Relaxed surfaces of SrSc4O6 (Cmcm)

Miller indices refer to the conventional cell with roughly a = 3.2 Å, b = 10.5 Å, c = 16.2 Å. A slab's termination, or an adsorbate's site, needn't be the most stable one. Unless it was free, the lattice is the bulk crystal's, which may come from another functional.

A (130) slab (48 O, 32 Sc and 8 Sr atoms), relaxed in RPBE with the first 58 atoms held:
88
Lattice="7.1648 0 0 0 16.3304 0 0 0 25.0721" pbc="T T F"
Sr 1.122 4.083 6.282
O 3.602 4.083 6.406
O 6.279 2.451 6.842
O 6.279 5.715 6.842
Sc 4.223 2.26 7.065
Sc 4.223 5.906 7.065
O 2.116 1.318 7.412
O 2.116 6.847 7.412
Sc 7.044 0.733 7.605
Sc 7.044 7.432 7.605
O 4.961 0.022 7.761
O 4.961 8.143 7.761
Sc 2.848 8.769 8.007
Sc 2.848 15.727 8.007
O 0.667 9.387 8.194
O 0.667 15.108 8.194
Sc 5.738 10.302 8.483
Sr 1.787 12.248 8.513
Sc 5.738 14.194 8.483
O 3.656 10.575 8.672
O 6.427 12.248 8.663
O 3.656 13.92 8.672
O 1.5 4.083 8.754
Sr 6.244 4.083 8.847
O 4.162 2.544 9.122
O 4.162 5.621 9.122
Sc 2.047 2.207 9.392
Sc 2.047 5.959 9.392
O 7.135 1.394 9.663
O 7.135 6.771 9.663
Sc 4.992 0.687 9.885
Sc 4.992 7.479 9.885
O 2.836 0 10.097
O 2.836 8.165 10.097
Sc 0.681 8.852 10.309
Sc 0.681 15.644 10.309
O 5.702 9.559 10.532
O 5.702 14.936 10.532
Sc 3.611 10.323 10.803
Sc 3.611 14.173 10.803
O 1.486 10.656 11.042
O 1.486 13.84 11.042
Sr 4.054 4.083 11.205
O 6.523 4.083 11.28
O 4.149 12.248 11.293
Sr 6.619 12.248 11.367
O 2.022 2.49 11.53
O 2.022 5.675 11.53
Sc 7.061 2.158 11.769
Sc 7.061 6.007 11.769
O 4.971 1.394 12.041
O 4.971 6.771 12.041
Sc 2.827 0.687 12.263
Sc 2.827 7.479 12.263
O 0.672 0 12.475
O 0.672 8.165 12.475
Sc 5.681 8.852 12.687
Sc 5.681 15.644 12.687
O 3.532 9.574 12.918
O 3.532 14.922 12.918
Sc 1.46 10.373 13.18
Sc 1.46 14.123 13.18
O 6.509 10.71 13.451
O 6.509 13.786 13.451
Sr 4.426 12.248 13.725
O 2.004 12.248 13.82
O 7.016 2.409 13.899
O 4.245 4.083 13.909
O 7.016 5.756 13.899
Sc 4.933 2.136 14.09
Sr 1.719 4.083 14.057
Sc 4.933 6.029 14.09
O 2.842 1.219 14.379
O 2.842 6.946 14.379
Sc 0.657 0.602 14.566
Sc 0.657 7.563 14.566
O 5.711 8.187 14.813
O 5.711 16.308 14.813
Sc 3.626 8.9 14.967
Sc 3.626 15.595 14.967
O 1.39 9.483 15.161
O 1.39 15.012 15.161
Sc 6.449 10.425 15.508
Sc 6.449 14.07 15.508
O 4.394 10.615 15.734
O 4.394 13.88 15.734
O 7.07 12.248 16.167
Sr 2.386 12.248 16.292

A (001) slab with Sc2Sr3O4 beyond the crystal's formula (34 O, 22 Sc and 8 Sr atoms), relaxed in r2SCAN:
64
Lattice="5.4521 0 0 -1.8332 6.0513 0 0 0 39.4965" pbc="T T F"
Sr 0.363 3.302 7.46
Sr 3.138 5.869 7.816
O -0.344 1.718 9.204
O -1.031 4.43 9.189
Sc 3.349 2.677 9.609
O 2.502 0.891 10.58
O 1.663 3.68 10.559
Sc 0.66 1.831 10.941
Sc -0.111 4.944 10.853
O 4.444 3.032 11.699
O -1.815 6.026 11.819
Sc 3.559 1.063 12.398
Sc 2.656 4.137 12.379
O 1.708 2.187 13.049
O 0.802 5.183 12.984
Sc 0.955 0.29 13.853
Sc 0.036 3.316 13.876
O 4.576 1.4 14.153
O 3.663 4.401 14.154
O 1.639 0.488 15.719
O 0.718 3.531 15.716
Sr 2.955 2.548 15.775
Sr 2.057 5.579 15.785
O 4.64 1.406 17.291
O 3.72 4.431 17.293
Sc 0.971 0.293 17.659
Sc 0.047 3.319 17.667
O 1.821 2.203 18.346
O 0.904 5.231 18.349
Sc 3.605 1.093 19.083
Sc 2.687 4.117 19.084
O 0 0 19.748
O -0.917 3.026 19.748
Sc 0.932 1.935 20.413
Sc 0.014 4.958 20.414
O 2.714 0.821 21.148
O 1.798 3.849 21.15
Sc 3.572 2.732 21.83
Sc 2.648 5.759 21.838
O -0.102 1.62 22.203
O -1.021 4.646 22.206
Sr 1.562 0.472 23.711
Sr 0.664 3.504 23.722
O 2.901 2.52 23.78
O 1.98 5.564 23.778
O -0.044 1.651 25.342
O -0.957 4.651 25.343
Sc 3.583 2.735 25.62
Sc 2.664 5.761 25.643
O 1.911 3.864 26.447
O 2.816 0.868 26.512
Sc 0.963 1.915 27.118
Sc 0.06 4.988 27.098
O 5.434 0.025 27.677
O -0.825 3.02 27.797
Sc 3.73 1.107 28.643
Sc 2.959 4.22 28.555
O 1.956 2.371 28.938
O 1.117 5.16 28.916
Sc 0.27 3.375 29.887
O 4.65 1.622 30.307
O 3.963 4.333 30.292
Sr 0.481 0.182 31.68
Sr 3.256 2.75 32.037

A (001) slab with Sc4SrO4 beyond the crystal's formula (34 O, 24 Sc and 6 Sr atoms), relaxed in r2SCAN:
64
Lattice="5.4521 0 0 -1.8332 6.0513 0 0 0 39.4965" pbc="T T F"
Sr 1.266 0.416 7.637
O -1.17 4.68 9.201
O -0.179 1.536 9.263
Sc 3.656 2.761 9.531
Sc 2.572 5.74 9.787
O 2.656 0.888 10.379
O 1.833 3.776 10.433
Sc 0.903 1.93 10.976
Sc -0.021 4.952 10.987
O 0.046 0.024 11.743
O 4.53 3.014 11.689
Sc 3.616 1.058 12.38
Sc 2.689 4.16 12.394
O 1.777 2.198 13.041
O 0.865 5.21 13.095
Sc 0.969 0.294 13.838
Sc 0.058 3.321 13.853
O 4.635 1.412 14.174
O 3.722 4.422 14.174
O 1.657 0.505 15.727
Sr 2.984 2.554 15.747
O 0.742 3.525 15.728
Sr 2.061 5.58 15.744
O 4.646 1.405 17.292
O 3.728 4.434 17.291
Sc 0.979 0.297 17.631
Sc 0.062 3.322 17.645
O 1.82 2.198 18.367
O 0.9 5.232 18.37
Sc 3.617 1.099 19.075
Sc 2.701 4.118 19.074
O 0 0 19.748
O -0.917 3.026 19.748
Sc 0.918 1.933 20.422
Sc 0.001 4.952 20.422
O 2.719 0.819 21.126
O 1.799 3.853 21.129
Sc 3.556 2.73 21.852
Sc 2.64 5.755 21.865
O -0.109 1.617 22.206
O -1.027 4.646 22.204
Sr 0.635 3.497 23.749
Sr 1.558 0.471 23.752
O 2.877 2.527 23.768
O 1.962 5.546 23.77
O -0.103 1.63 25.323
O -1.016 4.639 25.323
Sc 3.561 2.73 25.644
Sc 2.649 5.757 25.658
O 2.753 0.841 26.401
O 1.842 3.853 26.456
Sc 0.93 1.892 27.102
Sc 0.003 4.993 27.117
O -0.911 3.037 27.808
O 3.573 6.027 27.754
Sc 3.639 1.099 28.509
Sc 2.716 4.121 28.52
O 1.786 2.275 29.064
O 0.963 5.163 29.117
Sc 1.047 0.312 29.71
Sc -0.037 3.29 29.965
O 3.798 4.515 30.234
O 4.789 1.371 30.295
Sr 2.353 5.635 31.859

A (001) slab with O beyond the crystal's formula (13 O, 8 Sc and 2 Sr atoms), relaxed in r2SCAN:
23
Lattice="3.1615 0 0 1.5807 5.2179 0 0 0 31.4643" pbc="T T F"
O 1.581 5.06 7.992
Sc 3.161 3.956 8.477
O 1.581 2.486 9.16
Sc 3.161 1.094 9.744
O 3.161 4.933 10.202
O 3.161 1.752 11.711
Sr 1.581 3.613 11.705
O 3.161 4.867 13.281
Sc 3.161 1.043 13.581
O 1.581 2.376 14.38
Sc 3.161 3.799 15.05
O 0 0 15.732
Sc 1.581 1.419 16.414
O 3.161 2.842 17.085
Sc 1.581 4.175 17.883
O 1.581 0.351 18.183
Sr 3.161 1.605 19.759
O 1.581 3.466 19.753
O 1.581 0.285 21.263
Sc 1.581 4.123 21.721
O 3.161 2.732 22.304
Sc 1.581 1.262 22.987
O 3.161 0.158 23.472
